Relaxed point defects in Si2N2O (Ima2)

Each is one defect in a periodic cell, named by the atoms that it adds and removes. Nearby atoms may have rearranged, and its site needn't be the most stable one. Unless it was free, the lattice is the bulk crystal's, which may come from another functional.

One interstitial He atom (HeN32O16Si32), relaxed in r2SCAN with the lattice free:
81
Lattice="8.8478 2.7087 -2.4228 0 5.4098 9.6826 0 -21.6491 -19.3597" pbc="T T T"
N 7.015 -18.293 -19.839
O 4.43 -19.058 -19.395
N 7.006 -16.951 -17.418
O 0.007 -18.975 -16.943
Si 1.531 -18.483 -16.681
Si 5.98 -15.763 -16.686
N 1.854 -18.292 -14.999
N 2.569 -15.592 -15.003
N 6.283 -15.592 -15.004
N 7.006 -12.876 -15.002
O 0.018 -16.257 -14.517
O 4.426 -13.646 -14.533
O 8.834 -10.832 -14.523
Si 1.539 -16.76 -14.258
Si 5.979 -14.06 -14.265
N 1.866 -16.957 -12.575
N 2.522 -14.23 -12.592
N 6.331 -14.231 -12.592
N 7.005 -11.542 -12.579
Si 2.87 -15.744 -11.85
Si 1.512 -13.062 -11.839
Si 7.346 -13.065 -11.84
Si 5.987 -10.352 -11.847
N 1.845 -12.88 -10.155
N 2.568 -10.184 -10.165
N 6.302 -10.183 -10.165
N 7.001 -7.468 -10.162
O 0.022 -10.826 -9.676
O 4.432 -8.26 -9.66
O 8.842 -5.432 -9.694
Si 2.881 -14.063 -9.425
Si 7.332 -11.351 -9.418
Si 1.536 -11.346 -9.416
Si 5.987 -8.659 -9.417
N 1.856 -11.542 -7.734
N 2.542 -8.831 -7.741
N 6.32 -8.83 -7.741
N 7.007 -6.125 -7.742
O 4.43 -10.75 -7.302
Si 2.88 -10.353 -7.002
Si 1.52 -7.656 -7.002
Si 7.338 -7.654 -6.999
Si 5.976 -4.94 -7.013
N 1.846 -7.468 -5.32
N 2.559 -4.772 -5.332
N 6.286 -4.772 -5.331
N 7.001 -2.052 -5.322
O 0.004 -5.442 -4.844
O 4.426 -2.836 -4.835
O 8.83 -0.002 -4.831
Si 2.874 -8.65 -4.582
Si 1.527 -5.936 -4.581
Si 7.318 -5.934 -4.58
Si 5.983 -3.246 -4.585
N 1.85 -6.129 -2.897
N 2.506 -3.434 -2.917
N 6.347 -3.434 -2.917
N 6.984 -0.718 -2.898
O 4.429 -5.316 -2.459
Si 2.871 -4.941 -2.166
Si 1.515 -2.246 -2.159
Si 7.338 -2.245 -2.161
He 4.426 -2.054 -2.205
Si 5.983 0.495 -2.172
N 1.861 -2.059 -0.479
N 2.57 0.646 -0.487
N 6.29 0.645 -0.487
O 0.023 -0.018 -0.006
Si 2.877 -3.249 0.266
Si 1.541 -0.524 0.257
Si 7.322 -0.523 0.256
Si 5.978 2.175 0.252
N 1.854 -0.718 1.941
N 2.561 1.998 1.933
N 6.297 1.999 1.933
O 4.428 0.062 2.377
Si 2.88 0.469 2.671
Si 7.327 3.167 2.679
Si 2.869 2.163 5.098
Si 7.313 4.891 5.103
O 4.427 5.59 7.192
